Relaxed structures from a DFT study of Ag at the Σ13 (431)[-111] symmetric tilt grain boundary in fcc Cu

They can include metastable forms and reference structures, such as a clean host or a free molecule. Learned potentials proposed many of the starting structures, and made any amorphous part.

A periodic cell (1 Ag and 203 Cu atoms), relaxed in r2SCAN with the first 30 atoms held:
204
Lattice="8.2576 5.2632 0 -2.0644 10.5264 0 0 0 24.3957" pbc="T T T"
Cu -0.011 1.46 0
Cu 4.099 2.841 0
Cu 1.796 4.2 0
Cu 4.048 5.269 0
Cu 2.053 6.723 0
Cu -0.03 8.105 0
Cu 6.164 8.105 0
Cu 3.86 9.463 0
Cu -0.081 10.531 0
Cu 6.112 10.532 0
Cu 4.118 11.986 0
Cu 5.925 14.727 0
Cu 0.014 5.767 1.167
Cu 6.208 5.767 1.167
Cu 2.079 11.029 1.167
Cu 2.089 2.034 1.319
Cu 4.154 7.297 1.319
Cu 6.218 12.56 1.319
Cu -0.046 3.351 1.593
Cu 2.018 8.614 1.593
Cu 4.084 13.877 1.593
Cu -0.046 3.351 22.803
Cu 2.018 8.614 22.803
Cu 4.084 13.877 22.803
Cu 2.089 2.034 23.076
Cu 4.154 7.297 23.076
Cu 6.218 12.56 23.076
Cu 0.014 5.767 23.229
Cu 6.208 5.767 23.229
Cu 2.079 11.029 23.229
Cu 4.122 4.682 2.206
Cu -0.008 9.945 2.204
Cu 6.185 9.943 2.205
Cu 0.049 0.881 2.384
Cu 2.113 6.145 2.386
Cu 4.177 11.408 2.385
Cu 0.01 7.583 2.75
Cu 6.203 7.582 2.753
Cu 2.075 12.847 2.751
Cu 2.027 3.736 3.076
Cu 4.09 8.998 3.078
Cu 6.154 14.262 3.074
Cu 0.008 5.121 3.506
Cu 6.202 5.122 3.508
Cu 2.074 10.386 3.507
Cu 4.141 6.572 3.799
Cu 0.014 11.835 3.796
Cu 6.205 11.834 3.794
Cu -0.004 2.698 4.128
Cu 2.06 7.961 4.131
Cu 4.124 13.224 4.131
Cu 4.108 4.101 4.56
Cu -0.021 9.366 4.554
Cu 6.171 9.363 4.559
Cu 0.004 0.27 4.856
Cu 2.068 5.531 4.859
Cu 4.132 10.797 4.86
Cu 0.002 6.946 5.196
Cu 6.195 6.949 5.203
Cu 2.069 12.212 5.202
Cu 2.049 3.092 5.566
Cu 4.11 8.355 5.572
Cu 6.173 13.619 5.562
Cu -0.013 4.492 5.921
Cu 6.179 4.495 5.925
Cu 2.052 9.759 5.923
Cu 4.12 5.929 6.258
Cu -0.008 11.196 6.255
Cu 6.184 11.196 6.251
Cu 0.001 2.076 6.61
Cu 2.066 7.329 6.617
Cu 4.13 12.6 6.625
Cu 4.106 3.484 6.981
Cu -0.025 8.745 6.961
Cu 6.168 8.75 6.982
Cu 2.038 4.894 7.33
Cu 4.101 10.166 7.331
Cu 6.164 15.428 7.32
Cu 0.004 6.322 7.599
Cu 6.191 6.336 7.609
Cu 2.066 11.599 7.609
Cu 2.055 2.46 8.058
Cu 4.122 7.718 8.062
Cu 6.182 12.992 8.051
Cu -0.037 3.847 8.379
Cu 2.032 9.096 8.363
Cu 4.096 14.378 8.381
Cu 4.089 5.304 8.682
Cu -0.043 10.556 8.674
Cu 6.156 10.582 8.672
Cu -0.004 1.459 9.099
Cu 2.099 6.697 9.141
Cu 4.17 11.975 9.158
Cu 4.117 2.849 9.447
Cu -0.011 8.079 9.39
Cu 6.161 8.129 9.459
Cu 1.982 4.284 9.793
Cu 4.065 9.529 9.776
Cu 6.13 14.816 9.774
Cu -0.033 5.732 9.929
Cu 6.163 5.746 9.932
Cu 2.07 10.961 9.907
Cu 4.178 7.12 10.684
Cu 6.262 12.422 10.675
Ag 2.058 1.776 10.866
Cu -0.106 3.224 10.926
Cu 2.042 8.435 10.899
Cu 4.088 13.735 10.899
Cu 4.058 4.703 11.03
Cu -0.015 9.791 11.013
Cu 6.111 10.01 11.025
Cu 2.098 10.584 12.146
Cu 0 5.331 12.161
Cu 6.173 5.303 12.156
Cu 4.099 9.115 12.2
Cu 6.165 14.386 12.201
Cu 2.031 3.945 12.251
Cu 0.018 7.717 12.346
Cu 6.184 7.738 12.293
Cu 4.362 11.634 12.34
Cu 2.285 6.392 12.388
Cu 2.123 13.026 12.367
Cu 0.068 1.07 12.692
Cu -0.023 10.126 13.347
Cu 4.098 4.849 13.385
Cu 6.157 10.096 13.368
Cu -0.03 3.368 13.572
Cu 2.039 8.609 13.551
Cu 4.125 13.859 13.564
Cu 2.112 2.017 13.844
Cu 4.173 7.257 13.839
Cu 6.237 12.507 13.829
Cu 0.02 5.89 14.394
Cu 6.218 5.893 14.387
Cu 2.081 11.161 14.381
Cu 2.032 4.44 14.645
Cu 4.086 9.695 14.605
Cu 6.166 14.957 14.61
Cu 4.132 3.001 14.984
Cu -0.005 8.266 14.962
Cu 6.185 8.259 14.976
Cu 0.042 1.582 15.296
Cu 2.106 6.843 15.281
Cu 4.171 12.095 15.279
Cu 4.135 5.446 15.732
Cu 0.001 10.707 15.715
Cu 6.192 10.699 15.721
Cu -0.008 3.997 16.032
Cu 6.191 3.995 16.022
Cu 2.055 9.262 16.014
Cu 2.073 2.595 16.368
Cu 4.134 7.859 16.359
Cu 6.2 13.117 16.351
Cu 0.023 6.447 16.762
Cu 6.216 6.444 16.766
Cu 2.087 11.707 16.759
Cu 2.067 5.019 17.087
Cu 4.13 10.276 17.073
Cu 6.196 15.539 17.076
Cu 4.128 3.594 17.427
Cu -0.003 8.856 17.416
Cu 6.19 8.854 17.425
Cu 0.016 2.175 17.785
Cu 2.081 7.443 17.778
Cu 4.145 12.701 17.776
Cu 4.143 6.032 18.148
Cu 0.013 11.292 18.14
Cu 6.207 11.292 18.14
Cu 0.007 4.592 18.472
Cu 6.201 4.59 18.468
Cu 2.071 9.854 18.465
Cu 2.062 3.181 18.844
Cu 4.126 8.445 18.841
Cu 6.191 13.705 18.836
Cu 0.02 7.027 19.186
Cu 6.213 7.026 19.191
Cu 2.083 12.289 19.186
Cu 0.022 0.343 19.54
Cu 2.086 5.61 19.544
Cu 4.15 10.871 19.538
Cu 4.124 4.172 19.838
Cu -0.004 9.434 19.834
Cu 6.189 9.435 19.837
Cu 0.005 2.763 20.268
Cu 2.07 8.028 20.266
Cu 4.134 13.289 20.264
Cu 2.089 1.367 20.594
Cu 4.154 6.632 20.598
Cu 6.218 11.894 20.593
Cu 0.025 5.179 20.883
Cu 6.218 5.178 20.883
Cu 2.089 10.442 20.881
Cu 2.034 3.782 21.34
Cu 4.099 9.046 21.34
Cu 6.163 14.307 21.337
Cu 0.013 7.62 21.649
Cu 2.077 12.883 21.649
Cu 6.206 7.62 21.652
Cu 0.053 0.919 22.004
Cu 2.117 6.183 22.006
Cu 4.182 11.447 22.003
Cu 4.139 4.724 22.181
Cu 0.01 9.987 22.179
Cu 6.203 9.989 22.18

A periodic cell (1 Ag and 204 Cu atoms), relaxed in r2SCAN with the first 30 atoms held:
205
Lattice="8.2576 5.2632 0 -2.0644 10.5264 0 0 0 24.3957" pbc="T T T"
Cu -0.011 1.46 0
Cu 4.099 2.841 0
Cu 1.796 4.2 0
Cu 4.048 5.269 0
Cu 2.053 6.723 0
Cu -0.03 8.105 0
Cu 6.164 8.105 0
Cu 3.86 9.463 0
Cu -0.081 10.531 0
Cu 6.112 10.532 0
Cu 4.118 11.986 0
Cu 5.925 14.727 0
Cu 0.014 5.767 1.167
Cu 6.208 5.767 1.167
Cu 2.079 11.029 1.167
Cu 2.089 2.034 1.319
Cu 4.154 7.297 1.319
Cu 6.218 12.56 1.319
Cu -0.046 3.351 1.593
Cu 2.018 8.614 1.593
Cu 4.084 13.877 1.593
Cu -0.046 3.351 22.803
Cu 2.018 8.614 22.803
Cu 4.084 13.877 22.803
Cu 2.089 2.034 23.076
Cu 4.154 7.297 23.076
Cu 6.218 12.56 23.076
Cu 0.014 5.767 23.229
Cu 6.208 5.767 23.229
Cu 2.079 11.029 23.229
Cu 4.138 4.728 2.205
Cu 0.014 9.988 2.212
Cu 6.205 9.988 2.211
Cu 0.055 0.914 2.374
Cu 2.117 6.192 2.385
Cu 4.182 11.443 2.385
Cu 0.015 7.624 2.742
Cu 6.205 7.622 2.725
Cu 2.078 12.887 2.731
Cu 2.037 3.794 3.034
Cu 4.101 9.047 3.05
Cu 6.166 14.305 3.043
Cu 0.027 5.189 3.505
Cu 6.217 5.174 3.493
Cu 2.091 10.446 3.508
Cu 2.092 1.376 3.785
Cu 4.154 6.638 3.784
Cu 6.22 11.891 3.792
Cu 0.008 2.775 4.084
Cu 2.073 8.036 4.126
Cu 4.135 13.284 4.109
Cu 4.126 4.175 4.537
Cu 6.194 9.43 4.55
Cu 0.002 9.442 4.554
Cu 0.024 0.344 4.813
Cu 2.088 5.622 4.836
Cu 4.155 10.866 4.844
Cu 0.024 7.037 5.202
Cu 6.21 7.027 5.167
Cu 2.086 12.293 5.19
Cu 2.07 3.2 5.516
Cu 6.197 13.699 5.526
Cu 4.134 8.447 5.551
Cu 0.014 4.609 5.902
Cu 6.2 4.584 5.884
Cu 2.081 9.865 5.922
Cu 4.139 6.035 6.225
Cu 0.018 11.309 6.232
Cu 6.215 11.281 6.241
Cu 0.018 2.201 6.512
Cu 2.089 7.455 6.61
Cu 4.151 12.69 6.585
Cu 4.134 3.596 6.938
Cu 0.01 8.87 6.965
Cu 6.202 8.852 6.967
Cu 6.199 15.534 7.237
Cu 2.073 5.037 7.288
Cu 4.145 10.276 7.314
Cu 6.199 6.439 7.565
Cu 0.036 6.46 7.626
Cu 2.097 11.715 7.622
Cu 2.09 2.628 7.977
Cu 4.149 7.858 8.039
Cu 6.216 13.098 7.987
Cu 0.007 4.037 8.328
Cu 6.19 3.978 8.309
Cu 2.075 9.275 8.37
Cu 4.118 5.436 8.642
Cu 0.008 10.731 8.653
Cu 6.21 10.701 8.677
Cu 0.02 1.63 8.867
Cu 2.121 6.854 9.107
Cu 4.188 12.11 9.086
Cu 4.144 3.007 9.389
Cu 0.022 8.278 9.405
Cu 6.207 8.258 9.425
Cu 6.177 14.912 9.646
Cu 2.04 4.458 9.756
Cu 4.121 9.695 9.782
Cu 6.169 5.848 9.916
Cu 0.034 5.916 10.012
Cu 2.104 11.167 10.013
Cu 2.128 2.04 10.472
Cu 6.252 12.549 10.537
Cu 4.199 7.244 10.571
Cu 0.009 3.428 10.768
Cu 2.081 8.613 10.826
Cu 4.111 13.911 10.805
Cu 4.08 4.826 11.014
Cu -0.016 10.138 11.012
Cu -0.019 1.047 11.115
Cu 6.182 10.134 11.053
Cu 4.207 11.609 11.685
Cu 2.301 6.371 12.006
Cu 6.291 7.746 12.037
Cu 0.076 7.778 11.998
Cu 2.062 13 12.07
Cu 6.166 14.495 12.12
Cu 2.037 3.852 12.191
Cu 6.129 5.371 12.22
Cu 4.131 9.122 12.195
Cu 0.036 5.336 12.257
Cu 2.068 10.563 12.251
Cu -0.002 0.847 13.341
Cu 4.046 4.714 13.375
Cu 6.194 9.78 13.398
Cu -0.016 9.921 13.392
Cu 2.052 8.446 13.491
Ag 6.22 12.294 13.488
Cu 4.044 13.747 13.454
Cu 0.032 3.235 13.572
Cu 4.233 7.129 13.69
Cu 2.194 1.88 13.776
Cu 0.025 5.686 14.505
Cu 6.16 5.662 14.518
Cu 2.076 10.995 14.478
Cu 4.091 9.521 14.628
Cu 2.033 4.266 14.652
Cu 6.147 14.689 14.71
Cu 4.149 2.861 14.97
Cu 6.209 8.044 15.011
Cu 0.019 8.08 14.977
Cu 2.134 6.704 15.246
Cu 4.171 11.974 15.291
Cu 0.019 1.476 15.546
Cu 4.104 5.299 15.745
Cu 6.172 10.53 15.73
Cu -0.031 10.574 15.726
Cu 2.048 9.106 16.02
Cu -0.007 3.858 16.095
Cu 4.115 14.338 16.074
Cu 4.138 7.71 16.349
Cu 2.097 2.474 16.388
Cu 6.209 12.934 16.396
Cu 0.026 6.323 16.806
Cu 6.19 6.294 16.85
Cu 2.084 11.592 16.796
Cu 2.06 4.909 17.097
Cu 4.117 10.149 17.078
Cu 6.178 15.384 17.141
Cu 4.124 3.482 17.447
Cu -0.006 8.744 17.426
Cu 6.184 8.723 17.448
Cu 2.083 7.337 17.78
Cu 4.146 12.574 17.812
Cu 0.013 2.078 17.89
Cu 4.127 5.925 18.17
Cu 0.003 11.193 18.151
Cu 6.202 11.164 18.162
Cu 0.004 4.498 18.51
Cu 6.188 4.47 18.516
Cu 2.064 9.754 18.477
Cu 4.121 8.348 18.842
Cu 2.065 3.099 18.862
Cu 6.19 13.592 18.865
Cu 0.018 6.946 19.203
Cu 6.2 6.932 19.234
Cu 2.078 12.204 19.205
Cu 0.014 0.254 19.577
Cu 2.079 5.538 19.557
Cu 4.144 10.781 19.552
Cu -0.008 9.362 19.843
Cu 4.116 4.096 19.86
Cu 6.183 9.349 19.857
Cu 0.005 2.697 20.312
Cu 2.069 7.96 20.272
Cu 4.133 13.207 20.29
Cu 4.147 6.567 20.617
Cu 0.021 11.832 20.608
Cu 6.216 11.818 20.613
Cu 0.016 5.125 20.902
Cu 6.206 5.109 20.91
Cu 2.08 10.383 20.893
Cu 2.032 3.74 21.337
Cu 4.093 8.995 21.329
Cu 6.162 14.253 21.335
Cu 0.015 7.582 21.647
Cu 6.205 7.577 21.661
Cu 2.078 12.842 21.652
Cu 0.054 0.869 22.029
Cu 2.116 6.145 22.021
Cu 4.182 11.397 22.024
Cu 4.121 4.676 22.201
Cu -0.002 9.94 22.193
Cu 6.187 9.935 22.2

A periodic cell (204 Cu atoms), relaxed in r2SCAN with the first 30 atoms held:
204
Lattice="8.2576 5.2632 0 -2.0644 10.5264 0 0 0 24.3957" pbc="T T T"
Cu -0.011 1.46 0
Cu 4.099 2.841 0
Cu 1.796 4.2 0
Cu 4.048 5.269 0
Cu 2.053 6.723 0
Cu -0.03 8.105 0
Cu 6.164 8.105 0
Cu 3.86 9.463 0
Cu -0.081 10.531 0
Cu 6.112 10.532 0
Cu 4.118 11.986 0
Cu 5.925 14.727 0
Cu 0.014 5.767 1.167
Cu 6.208 5.767 1.167
Cu 2.079 11.029 1.167
Cu 2.089 2.034 1.319
Cu 4.154 7.297 1.319
Cu 6.218 12.56 1.319
Cu -0.046 3.351 1.593
Cu 2.018 8.614 1.593
Cu 4.084 13.877 1.593
Cu -0.046 3.351 22.803
Cu 2.018 8.614 22.803
Cu 4.084 13.877 22.803
Cu 2.089 2.034 23.076
Cu 4.154 7.297 23.076
Cu 6.218 12.56 23.076
Cu 0.014 5.767 23.229
Cu 6.208 5.767 23.229
Cu 2.079 11.029 23.229
Cu 4.135 4.708 2.205
Cu 0.011 9.969 2.212
Cu 6.202 9.969 2.209
Cu 0.058 0.895 2.374
Cu 2.12 6.174 2.384
Cu 4.184 11.425 2.384
Cu 0.019 7.606 2.75
Cu 6.209 7.604 2.732
Cu 2.082 12.868 2.742
Cu 2.04 3.771 3.049
Cu 4.104 9.024 3.062
Cu 6.17 14.282 3.056
Cu 6.22 5.146 3.495
Cu 0.029 5.161 3.505
Cu 2.093 10.418 3.511
Cu 2.096 1.345 3.792
Cu 4.159 6.608 3.788
Cu 6.224 11.861 3.793
Cu 0.014 2.741 4.091
Cu 2.08 8.004 4.133
Cu 4.141 13.251 4.117
Cu 4.131 4.141 4.543
Cu 0.009 9.406 4.562
Cu 6.199 9.394 4.552
Cu 0.031 0.305 4.823
Cu 2.095 5.585 4.843
Cu 4.16 10.828 4.852
Cu 0.032 6.996 5.207
Cu 6.217 6.986 5.172
Cu 2.093 12.253 5.201
Cu 2.079 3.155 5.53
Cu 6.205 13.652 5.536
Cu 4.143 8.405 5.563
Cu 6.208 4.535 5.892
Cu 0.024 4.559 5.905
Cu 2.089 9.818 5.933
Cu 4.148 5.989 6.234
Cu 6.223 11.228 6.245
Cu 0.027 11.257 6.248
Cu 0.03 2.147 6.522
Cu 2.102 7.405 6.622
Cu 4.161 12.637 6.6
Cu 4.146 3.544 6.95
Cu 0.022 8.813 6.978
Cu 6.212 8.795 6.971
Cu 2.084 4.978 7.299
Cu 4.152 10.22 7.333
Cu 6.207 15.469 7.254
Cu 0.05 6.397 7.625
Cu 6.212 6.38 7.569
Cu 2.11 11.656 7.634
Cu 2.107 2.562 7.997
Cu 6.23 13.026 7.997
Cu 4.164 7.798 8.059
Cu 0.019 3.963 8.337
Cu 4.14 14.432 8.325
Cu 2.085 9.206 8.393
Cu 4.134 5.374 8.652
Cu 6.22 10.629 8.678
Cu 0.013 10.659 8.672
Cu 0.035 1.555 8.877
Cu 2.144 6.783 9.123
Cu 4.211 12.039 9.126
Cu 4.167 2.937 9.408
Cu 0.04 8.19 9.423
Cu 6.222 8.175 9.437
Cu 6.192 14.806 9.677
Cu 2.056 4.38 9.765
Cu 4.13 9.624 9.809
Cu 6.187 5.771 9.915
Cu 0.047 5.835 9.995
Cu 2.116 11.095 10.01
Cu 2.164 1.955 10.509
Cu 4.23 7.177 10.624
Cu 6.29 12.458 10.572
Cu 0.03 3.321 10.788
Cu 4.143 13.82 10.848
Cu 2.086 8.515 10.867
Cu 4.109 4.757 11.018
Cu 0.019 10.027 11.025
Cu 6.221 10.032 11.039
Cu 0.015 0.935 11.111
Cu 4.336 11.575 11.881
Cu 2.337 6.321 12.111
Cu 0.047 7.698 12.146
Cu 2.107 12.942 12.144
Cu 2.076 3.796 12.188
Cu 0.088 5.272 12.221
Cu 6.191 5.31 12.216
Cu 6.311 7.738 12.203
Cu 4.179 9.079 12.219
Cu 2.145 10.507 12.236
Cu 6.204 14.36 12.198
Cu 0.014 0.879 13.337
Cu 4.089 4.718 13.368
Cu 0 9.98 13.385
Cu 6.132 10.188 13.381
Cu 2.038 8.454 13.512
Cu 4.117 13.702 13.475
Cu -0.008 3.305 13.592
Cu 2.158 1.944 13.842
Cu 4.175 7.134 13.757
Cu -0.045 5.829 14.432
Cu 2.07 11.078 14.44
Cu 6.155 5.76 14.495
Cu 2.012 4.369 14.611
Cu 4.07 9.604 14.602
Cu 6.13 14.708 14.687
Cu 6.168 8.198 14.911
Cu 4.15 2.915 14.973
Cu -0.029 8.157 14.963
Cu 2.08 6.761 15.281
Cu 4.192 12.016 15.277
Cu -0.022 1.573 15.53
Cu 4.085 5.354 15.733
Cu -0.061 10.644 15.71
Cu 6.168 10.609 15.75
Cu 2.025 9.18 16.005
Cu 4.104 14.4 16.044
Cu -0.022 3.96 16.059
Cu 4.118 7.775 16.326
Cu 2.073 2.552 16.375
Cu 6.193 13 16.403
Cu 0.005 6.388 16.781
Cu 6.165 6.369 16.822
Cu 2.062 11.643 16.778
Cu 2.046 4.962 17.095
Cu 4.104 10.201 17.067
Cu 6.157 15.45 17.117
Cu 4.112 3.532 17.439
Cu -0.023 8.803 17.416
Cu 6.173 8.772 17.424
Cu 2.068 7.391 17.777
Cu 4.13 12.625 17.794
Cu -0.001 2.137 17.873
Cu -0.014 11.244 18.14
Cu 4.114 5.974 18.158
Cu 6.191 11.216 18.164
Cu -0.007 4.547 18.494
Cu 6.175 4.523 18.494
Cu 2.053 9.802 18.466
Cu 4.115 8.39 18.83
Cu 2.054 3.142 18.858
Cu 6.176 13.645 18.864
Cu 0.008 6.988 19.193
Cu 6.192 6.972 19.221
Cu 2.069 12.242 19.195
Cu 4.136 10.818 19.543
Cu 0.004 0.295 19.564
Cu 2.071 5.574 19.552
Cu -0.015 9.399 19.836
Cu 6.176 9.382 19.845
Cu 4.109 4.131 19.852
Cu -0.003 2.73 20.304
Cu 2.063 7.995 20.266
Cu 4.123 13.242 20.277
Cu 2.079 1.335 20.6
Cu 4.142 6.597 20.607
Cu 6.209 11.851 20.607
Cu 6.203 5.136 20.9
Cu 0.013 5.152 20.894
Cu 2.077 10.411 20.886
Cu 2.028 3.762 21.342
Cu 4.091 9.017 21.33
Cu 6.158 14.277 21.34
Cu 0.011 7.6 21.647
Cu 6.2 7.595 21.659
Cu 2.073 12.861 21.652
Cu 0.051 0.891 22.019
Cu 2.114 6.165 22.013
Cu 4.178 11.419 22.013
Cu 4.125 4.698 22.194
Cu 0.001 9.962 22.186
Cu 6.19 9.957 22.191

A periodic cell (1 Ag and 203 Cu atoms), relaxed in r2SCAN with the first 30 atoms held:
204
Lattice="8.2576 5.2632 0 -2.0644 10.5264 0 0 0 24.3957" pbc="T T T"
Cu -0.011 1.46 0
Cu 4.099 2.841 0
Cu 1.796 4.2 0
Cu 4.048 5.269 0
Cu 2.053 6.723 0
Cu -0.03 8.105 0
Cu 6.164 8.105 0
Cu 3.86 9.463 0
Cu -0.081 10.531 0
Cu 6.112 10.532 0
Cu 4.118 11.986 0
Cu 5.925 14.727 0
Cu 0.014 5.767 1.167
Cu 6.208 5.767 1.167
Cu 2.079 11.029 1.167
Cu 2.089 2.034 1.319
Cu 4.154 7.297 1.319
Cu 6.218 12.56 1.319
Cu -0.046 3.351 1.593
Cu 2.018 8.614 1.593
Cu 4.084 13.877 1.593
Cu -0.046 3.351 22.803
Cu 2.018 8.614 22.803
Cu 4.084 13.877 22.803
Cu 2.089 2.034 23.076
Cu 4.154 7.297 23.076
Cu 6.218 12.56 23.076
Cu 0.014 5.767 23.229
Cu 6.208 5.767 23.229
Cu 2.079 11.029 23.229
Cu 4.127 4.693 2.206
Cu -0.004 9.953 2.206
Cu 6.193 9.959 2.21
Cu 0.049 0.893 2.386
Cu 2.114 6.155 2.387
Cu 4.179 11.419 2.385
Cu 2.075 12.857 2.744
Cu 0.011 7.592 2.75
Cu 6.205 7.595 2.75
Cu 2.029 3.749 3.07
Cu 4.094 9.011 3.069
Cu 6.158 14.275 3.071
Cu 0.015 5.138 3.511
Cu 6.208 5.14 3.506
Cu 2.076 10.397 3.504
Cu 4.146 6.586 3.795
Cu 0.015 11.85 3.792
Cu 6.211 11.853 3.801
Cu -0.003 2.717 4.13
Cu 2.063 7.977 4.128
Cu 4.129 13.246 4.122
Cu 4.114 4.122 4.553
Cu -0.017 9.381 4.557
Cu 6.179 9.386 4.562
Cu 4.138 10.815 4.848
Cu 0.008 0.29 4.856
Cu 2.075 5.553 4.859
Cu 0.009 6.97 5.206
Cu 6.201 6.97 5.203
Cu 2.069 12.232 5.188
Cu 2.049 3.116 5.557
Cu 4.117 8.373 5.556
Cu 6.184 13.646 5.567
Cu -0.006 4.522 5.928
Cu 6.191 4.529 5.92
Cu 2.055 9.779 5.916
Cu -0.007 11.219 6.245
Cu 4.13 5.959 6.255
Cu 6.192 11.225 6.261
Cu 0.001 2.098 6.617
Cu 2.073 7.365 6.619
Cu 4.135 12.635 6.586
Cu 4.111 3.518 6.957
Cu -0.015 8.779 6.979
Cu 6.178 8.774 6.979
Cu 2.049 4.93 7.325
Cu 4.113 10.172 7.297
Cu 6.177 15.46 7.332
Cu 0.013 6.365 7.619
Cu 6.205 6.365 7.627
Cu 2.063 11.622 7.589
Cu 2.042 2.495 8.034
Cu 4.127 7.758 8.053
Cu 6.196 13.029 8.066
Cu -0.029 3.887 8.374
Cu 2.042 9.156 8.376
Cu 4.107 14.422 8.361
Cu 4.108 5.346 8.679
Cu -0.025 10.615 8.674
Cu 6.175 10.604 8.683
Cu 4.153 11.961 9
Cu 0.031 1.48 9.143
Cu 2.102 6.74 9.124
Cu 4.066 2.904 9.376
Cu 0 8.159 9.44
Cu 6.173 8.16 9.45
Cu 1.997 4.318 9.782
Cu 4.067 9.58 9.778
Cu 6.147 14.854 9.799
Cu 2.059 11.067 9.936
Cu 0.005 5.773 9.953
Cu 6.177 5.789 9.97
Cu 2.123 1.904 10.624
Cu 4.172 7.149 10.631
Cu 6.334 12.394 10.665
Cu -0.037 3.236 10.877
Cu 2.037 8.472 10.876
Cu 4.048 4.739 11.036
Cu -0.027 10.01 11.021
Cu 6.139 10.005 11.036
Ag 4.054 13.566 10.967
Cu 0.263 1.095 12.2
Cu 2.028 3.821 12.209
Cu 0.033 5.295 12.182
Cu 6.245 5.304 12.203
Cu 6.217 7.712 12.213
Cu 4.122 9.076 12.19
Cu 2.103 10.527 12.152
Cu 6.227 14.379 12.236
Cu 2.312 6.339 12.276
Cu 0.047 7.719 12.252
Cu 1.99 12.937 12.416
Cu 4.259 11.519 12.732
Cu 4.102 4.792 13.376
Cu 6.193 10.039 13.38
Cu -0.01 10.068 13.371
Cu -0.04 3.261 13.532
Cu 2.053 8.535 13.534
Cu 4.121 13.856 13.632
Cu 4.186 7.201 13.805
Cu 6.269 12.484 13.828
Cu 2.058 1.939 13.861
Cu 6.2 5.845 14.43
Cu 0.021 5.852 14.405
Cu 2.081 11.117 14.388
Cu 2.017 4.384 14.606
Cu 4.094 9.642 14.607
Cu 6.17 14.931 14.631
Cu 4.11 2.957 14.994
Cu 0.009 8.224 14.966
Cu 6.184 8.21 14.973
Cu 0.026 1.538 15.309
Cu 2.113 6.795 15.272
Cu 4.169 12.06 15.309
Cu 4.12 5.398 15.729
Cu 0 10.669 15.728
Cu 6.19 10.667 15.723
Cu -0.015 3.955 16.013
Cu 2.059 9.219 16.012
Cu 6.186 3.96 16.054
Cu 4.133 7.816 16.35
Cu 2.062 2.558 16.369
Cu 6.204 13.087 16.357
Cu 0.022 6.413 16.764
Cu 6.208 6.412 16.785
Cu 2.082 11.67 16.769
Cu 2.059 4.98 17.073
Cu 4.126 10.237 17.078
Cu 6.194 15.511 17.091
Cu 4.122 3.558 17.434
Cu -0.002 8.825 17.421
Cu 6.187 8.825 17.422
Cu 0.012 2.152 17.791
Cu 2.08 7.41 17.774
Cu 4.143 12.669 17.788
Cu 4.137 6 18.147
Cu 0.011 11.266 18.149
Cu 6.204 11.265 18.141
Cu 0.004 4.566 18.467
Cu 6.197 4.563 18.484
Cu 2.069 9.824 18.468
Cu 2.059 3.158 18.845
Cu 4.125 8.415 18.838
Cu 6.19 13.681 18.84
Cu 0.018 7.004 19.186
Cu 6.209 7.004 19.197
Cu 2.081 12.264 19.193
Cu 0.019 0.325 19.547
Cu 2.082 5.587 19.539
Cu 4.148 10.846 19.541
Cu 4.12 4.151 19.843
Cu -0.007 9.414 19.837
Cu 6.187 9.415 19.836
Cu 0.004 2.747 20.271
Cu 2.069 8.007 20.264
Cu 4.133 13.269 20.27
Cu 2.087 1.351 20.6
Cu 4.152 6.613 20.599
Cu 6.216 11.877 20.595
Cu 0.022 5.164 20.883
Cu 6.214 5.162 20.89
Cu 2.086 10.424 20.884
Cu 2.032 3.771 21.337
Cu 4.098 9.031 21.334
Cu 6.162 14.295 21.335
Cu 0.013 7.609 21.647
Cu 2.077 12.872 21.65
Cu 6.206 7.61 21.651
Cu 0.052 0.908 22.009
Cu 2.116 6.173 22.007
Cu 4.181 11.434 22.007
Cu 4.134 4.711 22.186
Cu 0.006 9.975 22.183
Cu 6.2 9.976 22.183
